Relaxed surfaces of WMnP2 (P21/m)

Miller indices refer to the conventional cell with roughly a = 5.5 Å, b = 3.2 Å, c = 6.1 Å, beta = 90.3°. A slab's termination, or an adsorbate's site, needn't be the most stable one. Unless it was free, the lattice is the bulk crystal's, which may come from another functional.

A (10-1) slab (8 Mn, 16 P and 8 W atoms), relaxed in RPBE:
32
Lattice="3.2609 0 0 0 8.2654 0 0 0 30.15" pbc="T T F"
P 2.446 4.974 7.473
P 2.446 1.471 7.75
Mn 0.815 3.328 8.008
W 2.446 7.318 8.185
W 0.815 0.918 9.559
Mn 2.446 4.995 9.833
P 0.815 6.746 9.861
P 0.815 3.337 10.378
P 2.446 1.245 11.5
P 2.446 6.12 11.978
Mn 0.815 7.865 12.14
W 2.446 3.675 12.266
W 0.815 5.496 13.767
Mn 2.446 1.335 13.863
P 0.815 3.06 14.056
P 0.815 7.936 14.491
P 2.446 5.829 15.659
P 2.446 2.44 16.094
Mn 0.815 4.165 16.287
W 2.446 0.003 16.384
W 0.815 1.824 17.884
Mn 2.446 5.9 18.01
P 0.815 7.645 18.172
P 0.815 4.254 18.65
P 2.446 2.162 19.772
Mn 0.815 0.504 20.317
P 2.446 7.018 20.289
W 2.446 4.581 20.591
W 0.815 6.447 21.965
Mn 2.446 2.171 22.142
P 0.815 4.028 22.4
P 0.815 0.525 22.677

A (10-1) slab with H added as an adsorbate (1 H, 16 Mn, 32 P and 16 W atoms, net moment 0.2 μB), relaxed in RPBE with the first 32 atoms held:
65
Lattice="6.5217 0 0 0 8.2654 0 0 0 30.15" pbc="T T F"
P 2.446 4.974 6.223
P 5.707 4.974 6.223
P 2.446 1.471 6.5
P 5.707 1.471 6.5
Mn 0.815 3.328 6.758
Mn 4.076 3.328 6.758
W 2.446 7.318 6.935
W 5.707 7.318 6.935
W 0.815 0.918 8.309
W 4.076 0.918 8.309
Mn 2.446 4.995 8.583
Mn 5.707 4.995 8.583
P 0.815 6.746 8.611
P 4.076 6.746 8.611
P 0.815 3.337 9.128
P 4.076 3.337 9.128
P 2.446 1.245 10.25
P 5.707 1.245 10.25
P 2.446 6.12 10.728
P 5.707 6.12 10.728
Mn 0.815 7.865 10.89
Mn 4.076 7.865 10.89
W 2.446 3.675 11.016
W 5.707 3.675 11.016
W 0.815 5.496 12.517
W 4.076 5.496 12.517
Mn 2.446 1.335 12.613
Mn 5.707 1.335 12.613
P 0.815 3.06 12.806
P 4.076 3.06 12.806
P 0.815 7.936 13.241
P 4.076 7.936 13.241
P 2.446 5.823 14.412
P 5.706 5.822 14.408
P 2.446 2.433 14.836
P 5.706 2.431 14.845
Mn 0.817 4.158 15.036
Mn 4.074 4.158 15.036
W 2.446 8.263 15.134
W 5.707 8.261 15.134
W 0.822 1.818 16.633
W 4.069 1.818 16.634
Mn 2.446 5.897 16.77
Mn 5.706 5.9 16.765
P 0.817 7.64 16.926
P 4.074 7.64 16.926
P 0.825 4.247 17.399
P 4.067 4.247 17.399
P 5.706 2.139 18.516
P 2.446 2.165 18.513
P 5.707 7 19.015
Mn 0.825 0.491 19.072
Mn 4.067 0.491 19.072
P 2.446 7.028 19.055
W 5.707 4.556 19.311
W 2.445 4.604 19.359
W 0.767 6.429 20.749
W 4.124 6.429 20.749
Mn 2.446 2.176 20.866
Mn 5.706 2.154 20.886
P 0.809 4.008 21.138
P 4.082 4.008 21.138
P 0.843 0.547 21.416
P 4.048 0.547 21.416
H 5.706 6.514 21.824

A (10-1) slab with Cl added as an adsorbate (1 Cl, 16 Mn, 32 P and 16 W atoms, net moment 1.1 μB), relaxed in RPBE with the first 32 atoms held:
65
Lattice="6.5217 0 0 0 8.2654 0 0 0 30.15" pbc="T T F"
P 2.446 4.974 6.223
P 5.707 4.974 6.223
P 2.446 1.471 6.5
P 5.707 1.471 6.5
Mn 0.815 3.328 6.758
Mn 4.076 3.328 6.758
W 2.446 7.318 6.935
W 5.707 7.318 6.935
W 0.815 0.918 8.309
W 4.076 0.918 8.309
Mn 2.446 4.995 8.583
Mn 5.707 4.995 8.583
P 0.815 6.746 8.611
P 4.076 6.746 8.611
P 0.815 3.337 9.128
P 4.076 3.337 9.128
P 2.446 1.245 10.25
P 5.707 1.245 10.25
P 2.446 6.12 10.728
P 5.707 6.12 10.728
Mn 0.815 7.865 10.89
Mn 4.076 7.865 10.89
W 2.446 3.675 11.016
W 5.707 3.675 11.016
W 0.815 5.496 12.517
W 4.076 5.496 12.517
Mn 2.446 1.335 12.613
Mn 5.707 1.335 12.613
P 0.815 3.06 12.806
P 4.076 3.06 12.806
P 0.815 7.936 13.241
P 4.076 7.936 13.241
P 2.446 5.822 14.404
P 5.707 5.817 14.413
P 2.446 2.428 14.833
P 5.707 2.43 14.842
Mn 0.823 4.156 15.034
Mn 4.068 4.155 15.034
W 2.446 8.259 15.137
W 5.706 8.257 15.142
W 0.817 1.817 16.63
W 4.074 1.817 16.631
Mn 2.445 5.893 16.744
Mn 5.707 5.908 16.773
P 0.82 7.64 16.942
P 4.071 7.64 16.942
P 0.824 4.249 17.399
P 4.067 4.25 17.398
P 5.706 2.122 18.511
P 2.446 2.164 18.497
Mn 0.843 0.48 19.074
Mn 4.048 0.48 19.074
P 5.706 7.011 19.067
P 2.445 7.023 19.173
W 5.707 4.558 19.318
W 2.445 4.617 19.353
Mn 2.445 2.154 20.827
W 0.708 6.411 20.823
W 4.183 6.412 20.823
Mn 5.707 2.13 20.862
P 0.826 3.955 21.081
P 4.066 3.957 21.081
P 0.85 0.562 21.388
P 4.042 0.562 21.388
Cl 5.706 6.282 22.826

A (10-1) slab (16 Mn, 32 P and 16 W atoms), relaxed in RPBE with the first 32 atoms held:
64
Lattice="6.5217 0 0 0 8.2654 0 0 0 30.15" pbc="T T F"
P 2.446 4.974 6.223
P 5.707 4.974 6.223
P 2.446 1.471 6.5
P 5.707 1.471 6.5
Mn 0.815 3.328 6.758
Mn 4.076 3.328 6.758
W 2.446 7.318 6.935
W 5.707 7.318 6.935
W 0.815 0.918 8.309
W 4.076 0.918 8.309
Mn 2.446 4.995 8.583
Mn 5.707 4.995 8.583
P 0.815 6.746 8.611
P 4.076 6.746 8.611
P 0.815 3.337 9.128
P 4.076 3.337 9.128
P 2.446 1.245 10.25
P 5.707 1.245 10.25
P 2.446 6.12 10.728
P 5.707 6.12 10.728
Mn 0.815 7.865 10.89
Mn 4.076 7.865 10.89
W 2.446 3.675 11.016
W 5.707 3.675 11.016
W 0.815 5.496 12.517
W 4.076 5.496 12.517
Mn 2.446 1.335 12.613
Mn 5.707 1.335 12.613
P 0.815 3.06 12.806
P 4.076 3.06 12.806
P 0.815 7.936 13.241
P 4.076 7.936 13.241
P 2.446 5.823 14.408
P 5.707 5.823 14.41
P 2.446 2.434 14.843
P 5.707 2.433 14.843
Mn 0.814 4.159 15.036
Mn 4.077 4.159 15.036
W 2.446 8.262 15.133
W 5.706 8.263 15.135
W 0.815 1.817 16.633
W 4.076 1.817 16.634
Mn 2.445 5.894 16.761
Mn 5.707 5.895 16.763
P 0.817 7.638 16.924
P 4.074 7.638 16.924
P 0.816 4.247 17.399
P 4.075 4.247 17.399
P 2.446 2.154 18.522
P 5.706 2.153 18.52
P 2.445 7.007 19.036
P 5.706 7.009 19.038
Mn 0.816 0.496 19.067
Mn 4.075 0.496 19.067
W 2.445 4.571 19.342
W 5.707 4.571 19.343
W 0.816 6.434 20.712
W 4.075 6.435 20.712
Mn 2.445 2.162 20.89
Mn 5.707 2.159 20.888
P 0.815 4.017 21.149
P 4.076 4.018 21.149
P 0.815 0.515 21.424
P 4.077 0.516 21.424
